Relaxed surfaces of PtSbAs (Pbca)

Miller indices refer to the conventional cell with roughly a = 6.2 Å, b = 6.3 Å, c = 12.4 Å. A slab's termination, or an adsorbate's site, needn't be the most stable one. Unless it was free, the lattice is the bulk crystal's, which may come from another functional.

A (001) slab (8 As, 8 Pt and 8 Sb atoms), relaxed in r2SCAN+rVV10:
24
Lattice="6.2428 0 0 0 6.338 0 0 0 25.1228" pbc="T T F"
As 5.357 0.705 7.244
As 4.008 3.874 7.244
Pt 3.239 1.686 8.033
Pt 6.125 4.855 8.033
Sb 0.739 2.41 8.47
Sb 2.382 5.579 8.47
Sb 3.87 2.75 10.331
Sb 5.494 5.919 10.331
Pt 0.067 1.988 11.028
Pt 3.054 5.157 11.028
As 2.324 1.129 11.7
As 0.797 4.298 11.7
As 5.446 2.04 13.423
As 3.919 5.209 13.423
Pt 3.189 1.181 14.095
Pt 6.176 4.35 14.095
Sb 0.749 0.419 14.792
Sb 2.373 3.588 14.792
Sb 3.861 0.759 16.652
Sb 5.503 3.928 16.652
Pt 0.118 1.483 17.09
Pt 3.003 4.652 17.09
As 2.235 2.464 17.879
As 0.886 5.633 17.879

A (001) slab (8 As, 8 Pt and 8 Sb atoms), relaxed in r2SCAN+rVV10:
24
Lattice="6.2428 0 0 0 6.338 0 0 0 25.0181" pbc="T T F"
Sb 3.911 0.053 7.241
Sb 5.453 3.222 7.241
Pt 0.002 0.901 8.176
Pt 3.119 4.07 8.176
As 2.321 1.747 8.472
As 0.8 4.916 8.472
As 5.384 1.427 10.318
As 3.98 4.595 10.318
Pt 3.155 2.319 10.914
Pt 6.21 5.488 10.914
Sb 0.74 3.061 11.618
Sb 2.381 6.23 11.618
Sb 3.862 3.061 13.4
Sb 5.503 6.23 13.4
Pt 0.033 2.319 14.104
Pt 3.088 5.488 14.104
As 2.263 1.427 14.7
As 0.858 4.595 14.7
As 5.443 1.747 16.546
As 3.922 4.916 16.546
Pt 3.124 0.901 16.842
Pt 6.241 4.07 16.842
Sb 0.79 0.053 17.778
Sb 2.332 3.222 17.778

A (010) slab (16 As, 16 Pt and 16 Sb atoms), relaxed in r2SCAN+rVV10:
48
Lattice="6.2428 0 0 0 12.5157 0 0 0 26.1347" pbc="T T F"
Sb 5.356 8.638 7.173
Sb 2.235 10.136 7.173
As 0.856 0.789 7.991
As 3.977 5.469 7.991
Pt 3.053 7.746 8.033
Pt 6.174 11.028 8.033
As 0.74 7.091 8.595
As 3.861 11.683 8.595
Pt 3.001 1.469 8.946
Pt 6.122 4.789 8.946
Sb 5.474 2.252 9.44
Sb 2.352 4.006 9.44
Sb 3.892 8.534 10.317
Sb 0.77 10.239 10.317
Pt 0.058 7.77 11.025
Pt 3.179 11.004 11.025
As 2.227 0.785 11.137
As 5.348 5.473 11.137
As 2.323 7.086 11.866
As 5.445 11.688 11.866
Pt 6.233 1.541 11.965
Pt 3.112 4.717 11.965
Sb 3.798 2.242 12.642
Sb 0.677 4.016 12.642
Sb 5.566 8.5 13.493
Sb 2.444 10.274 13.493
Pt 3.131 7.799 14.17
Pt 0.01 10.975 14.17
As 0.798 0.828 14.269
As 3.92 5.43 14.269
As 0.894 7.043 14.998
As 4.016 11.731 14.998
Pt 3.063 1.512 15.11
Pt 6.185 4.746 15.11
Sb 5.472 2.277 15.818
Sb 2.351 3.981 15.818
Sb 3.891 8.509 16.694
Sb 0.769 10.264 16.694
Pt 0.121 7.726 17.188
Pt 3.242 11.047 17.188
As 2.382 0.833 17.54
As 5.503 5.425 17.54
Pt 0.068 1.488 18.102
Pt 3.19 4.77 18.102
As 2.266 7.046 18.144
As 5.387 11.727 18.144
Sb 4.008 2.38 18.961
Sb 0.886 3.878 18.961

A (100) slab (16 As, 16 Pt and 16 Sb atoms), relaxed in r2SCAN+rVV10:
48
Lattice="6.338 0 0 0 12.5157 0 0 0 25.2682" pbc="T T F"
Sb 3.45 2.408 7.215
As 2.077 5.631 7.179
Sb 6.057 8.666 7.215
As 1.092 11.889 7.179
Pt 4.217 4.767 8.065
Pt 5.289 11.025 8.065
Pt 1.138 1.595 8.186
Pt 2.031 7.853 8.186
Sb 0.406 4.093 8.557
Sb 2.763 10.351 8.557
As 5.095 0.902 8.669
As 4.412 7.16 8.669
As 2.009 0.717 10.282
As 1.16 6.975 10.282
Sb 3.555 3.889 10.374
Sb 5.952 10.147 10.374
Pt 4.292 1.44 11.036
Pt 5.215 7.698 11.036
Pt 1.105 4.624 11.122
Pt 2.064 10.882 11.122
Sb 0.397 2.146 11.773
Sb 2.772 8.404 11.773
As 5.15 5.333 11.879
As 4.356 11.591 11.879
As 1.981 5.333 13.389
As 1.187 11.591 13.389
Sb 3.566 2.146 13.495
Sb 5.941 8.404 13.495
Pt 4.274 4.624 14.147
Pt 5.233 10.882 14.147
Pt 1.123 1.44 14.232
Pt 2.046 7.698 14.232
Sb 0.386 3.889 14.894
Sb 2.783 10.147 14.894
As 5.178 0.717 14.986
As 4.329 6.975 14.986
As 1.926 0.902 16.599
As 1.243 7.16 16.599
Sb 3.575 4.093 16.711
Sb 5.932 10.351 16.711
Pt 4.307 1.595 17.082
Pt 5.2 7.853 17.082
Pt 1.048 4.767 17.203
Pt 2.12 11.025 17.203
Sb 0.281 2.408 18.053
As 5.246 5.631 18.089
Sb 2.888 8.666 18.053
As 4.261 11.889 18.089

A (111) slab (24 As, 24 Pt and 24 Sb atoms), relaxed in r2SCAN+rVV10:
72
Lattice="8.8962 0 0 4.3808 13.2824 0 0 0 26.864" pbc="T T F"
As 4.736 2.965 7.566
Sb 10.616 5.662 7.615
Sb 10.502 12.651 7.558
Sb 6.041 5.4 7.957
As 6.501 10.497 8.09
Pt 10.384 8.288 8.201
Pt 5.843 8.178 8.281
As 7.809 2.247 8.645
Sb 4.33 12.137 8.663
Pt 8.365 4.596 9.08
As 9.833 10.523 9.101
Pt 3.712 4.559 9.155
As 3.65 8.699 9.152
Pt 5.573 1.3 9.342
Pt 0.878 1.124 9.608
As 1.593 3.473 9.827
Sb 9.18 6.935 9.965
Sb 3.278 0.143 10.115
As 7.034 8.332 10.352
Pt 7.605 10.773 10.368
Pt 11.987 10.708 10.541
Sb 3.791 6.62 10.795
As 4.875 3.18 10.864
Sb 7.036 4.542 11.342
Sb 10.982 13.071 11.318
Sb 5.399 11.007 11.814
As 8.789 1.145 11.863
Pt 6.068 6.892 12.182
Pt 10.467 6.873 12.258
Sb 1.601 4.197 12.352
As 10.997 9.319 12.371
As 3.264 0.712 12.775
Sb 8.796 10.681 12.792
Pt 3.901 3.122 13.196
Pt 8.238 3.138 13.285
As 8.246 7.185 13.425
As 5.435 8.955 13.439
Pt 5.442 13.002 13.579
Pt 9.78 13.018 13.668
As 6.035 2.146 14.089
Sb 4.885 5.459 14.073
As 2.683 6.821 14.493
Sb 12.08 11.943 14.512
Pt 3.213 9.267 14.606
Pt 7.613 9.248 14.682
As 9.407 1.712 15.001
Sb 8.281 5.133 15.05
Sb 2.698 3.069 15.546
Sb 6.644 11.598 15.522
As 8.806 12.96 16
Sb 9.889 9.52 16.069
Pt 10.59 5.432 16.323
Pt 6.076 5.367 16.496
As 6.646 7.808 16.512
Sb 6.022 2.715 16.749
Sb 4.5 9.205 16.899
As 12.087 12.667 17.037
Pt 8.421 1.734 17.256
Pt 3.727 1.558 17.522
As 10.031 7.441 17.712
Pt 9.969 11.581 17.709
As 3.848 5.617 17.763
Pt 5.316 11.544 17.784
As 1.491 0.611 18.219
Sb 9.35 4.003 18.201
Pt 7.837 7.962 18.583
Pt 3.297 7.852 18.663
As 7.18 5.643 18.774
Sb 7.64 10.74 18.907
Sb 11.961 10.478 19.249
Sb 3.179 3.489 19.306
As 8.944 13.175 19.298
